Relaxed surfaces of Sr4Sn3O10 (I4/mmm)

Miller indices refer to the conventional cell with roughly a = 4.1 Å, c = 28.8 Å. A slab's termination, or an adsorbate's site, needn't be the most stable one. Unless it was free, the lattice is the bulk crystal's, which may come from another functional.

A (001) slab (10 O, 3 Sn and 4 Sr atoms), relaxed in r2SCAN:
17
Lattice="4.0626 0 0 0 4.0626 0 0 0 27.6396" pbc="T T F"
O 0 0 7.71
Sr 2.031 2.031 7.99
Sn 0 0 9.734
O 2.031 0 9.792
O 0 2.031 9.792
O 0 0 11.789
Sr 2.031 2.031 11.828
Sn 0 0 13.82
O 2.031 0 13.82
O 0 2.031 13.82
Sr 2.031 2.031 15.812
O 0 0 15.851
O 2.031 0 17.847
O 0 2.031 17.847
Sn 0 0 17.905
Sr 2.031 2.031 19.649
O 0 0 19.929

A (101) slab (60 O, 18 Sn and 24 Sr atoms), relaxed in r2SCAN with the first 36 atoms held:
102
Lattice="8.1252 0 0 -2.0313 14.5326 0 0 0 27.4681" pbc="T T F"
Sr 0 11.698 11.723
Sr 4.063 11.698 11.723
O 2.031 13.681 12.003
O 6.094 13.681 12.003
Sr 2.031 1.131 12.283
Sr 6.094 1.131 12.283
O 0 3.138 12.566
O 4.063 3.138 12.566
Sr 2.031 4.954 12.822
Sr 6.094 4.954 12.822
O 2.031 7.337 13.159
O 6.094 7.337 13.159
Sn 2.031 9.361 13.444
Sn 6.094 9.361 13.444
O 0 9.407 13.451
O 4.063 9.407 13.451
O 2.031 11.386 13.73
O 6.094 11.386 13.73
O 0 13.397 14.014
Sn 2.031 13.397 14.014
O 4.063 13.397 14.014
Sn 6.094 13.397 14.014
O 0 0.875 14.298
O 4.063 0.875 14.298
Sn 0 2.901 14.584
O 2.031 2.854 14.577
Sn 4.063 2.901 14.584
O 6.094 2.854 14.577
O 0 4.924 14.869
O 4.063 4.924 14.869
Sr 0 7.307 15.206
Sr 4.063 7.307 15.206
O 2.031 9.123 15.462
O 6.094 9.123 15.462
Sr 0 11.13 15.745
Sr 4.063 11.13 15.745
Sr -0.008 12.57 7.958
O -1.786 14.438 8.013
O 1.782 14.441 8.013
Sr 6.09 1.449 8.441
Sr 2.029 1.638 8.488
O -0.015 3.835 8.516
O 4.079 3.83 8.513
O -0.009 9.972 8.794
Sr 6.095 5.439 8.899
Sr 2.027 5.476 9.052
O 6.079 7.839 9.434
O 2.047 7.879 9.39
Sn 1.998 9.869 9.441
Sn 6.128 9.85 9.454
O 4.067 10.034 9.546
O 1.742 11.888 9.599
O 6.379 11.885 9.608
O 4.06 13.784 10.037
Sn 2.056 13.936 9.952
Sn 6.066 13.931 9.952
O -0.001 14.121 10.166
O 4.359 1.444 10.305
O 7.827 1.441 10.303
O 2.031 3.151 10.534
Sn -0.01 3.455 10.529
Sn 4.071 3.459 10.527
O 6.093 3.711 10.633
O 0.218 5.475 10.894
O 3.845 5.482 10.881
Sr 4.041 7.85 11.169
Sr 0.018 7.821 11.25
O 1.876 9.794 11.442
O 6.257 9.801 11.449
O 5.876 13.1 16.048
O 2.251 13.109 16.052
Sr 6.098 0.647 16.241
Sr 2.028 0.636 16.39
O 4.063 2.432 16.55
O -0.001 2.48 16.561
Sr 2.013 4.384 16.846
Sr 6.111 4.387 16.852
O 1.989 6.767 17.109
O 6.136 6.77 17.107
O 4.063 8.842 17.325
O 0 8.844 17.372
Sn 2.009 8.806 17.508
Sn 6.117 8.808 17.508
O 2.21 10.879 17.847
O 5.915 10.882 17.85
O 0 12.795 17.805
Sn 2.054 12.887 18.025
Sn 6.07 12.893 18.024
O 0.049 0.333 18.294
O 4.001 0.318 18.335
O 2.026 2.328 18.561
Sn 4.068 2.347 18.551
O 6.098 2.271 18.561
Sn -0.006 2.378 18.565
O 4.078 4.341 18.62
O 4.062 12.707 18.615
O -0.017 4.396 18.657
Sr 4.063 6.701 18.933
Sr -0.003 6.826 19.029
O 2.249 8.338 19.462
O 5.878 8.337 19.462
Sr 4.063 10.234 19.474

A (110) slab (40 O, 12 Sn and 16 Sr atoms), relaxed in r2SCAN with the first 28 atoms held:
68
Lattice="5.7454 0 0 -2.8727 14.3899 0 0 0 26.8907" pbc="T T F"
Sn 2.873 0 12.009
Sr 0 2.003 12.009
O 2.873 2.031 12.009
Sn 2.873 4.076 12.009
Sr 0 5.863 12.009
O 2.873 6.12 12.009
O 0 8.27 12.009
Sr 2.873 8.527 12.009
Sn 0 10.314 12.009
O 0 12.359 12.009
Sr 2.873 12.387 12.009
O 1.436 0 13.445
O 4.309 0 13.445
O 1.436 4.029 13.445
O 4.309 4.029 13.445
O -1.436 10.36 13.445
O 1.436 10.36 13.445
Sn 0 0 14.882
O 0 2.031 14.882
Sr 2.873 2.003 14.882
Sn 0 4.076 14.882
Sr 2.873 5.863 14.882
O 0 6.12 14.882
O 2.873 8.27 14.882
Sr 0 8.527 14.882
Sn 2.873 10.314 14.882
Sr 0 12.387 14.882
O 2.873 12.359 14.882
O 3.886 0 8.1
O 1.8 4.106 8.06
O -1.073 10.283 8.06
O 0.064 2.022 9.081
Sr 2.807 2.016 9.091
Sn 0.17 4.072 9.148
Sn 3.042 10.318 9.148
Sr -0.066 12.374 9.091
O 2.937 12.368 9.081
Sn 5.523 0 9.159
Sr 2.94 5.915 9.189
O -0.238 6.06 9.238
O 2.634 8.33 9.238
Sr 0.067 8.475 9.189
O 1.582 0 10.285
O 4.148 3.923 10.322
O 1.276 10.467 10.322
O 1.223 4.033 10.84
O -1.649 10.357 10.84
O 4.561 0 10.894
O 1.688 0 15.996
O 4.096 4.033 16.05
O 1.223 10.357 16.05
O 4.454 0 16.606
O 1.276 3.923 16.568
O -1.597 10.467 16.568
Sn 2.65 0 17.732
Sn 3.042 4.072 17.743
Sr 0.067 5.915 17.702
O 2.634 6.06 17.653
O -0.238 8.33 17.653
Sr 2.94 8.475 17.702
Sn 0.17 10.318 17.743
Sr -0.066 2.016 17.8
O 2.937 2.022 17.809
O 0.064 12.368 17.809
Sr 2.807 12.374 17.8
O 1.013 0 18.791
O 4.673 4.106 18.831
O 1.8 10.283 18.831
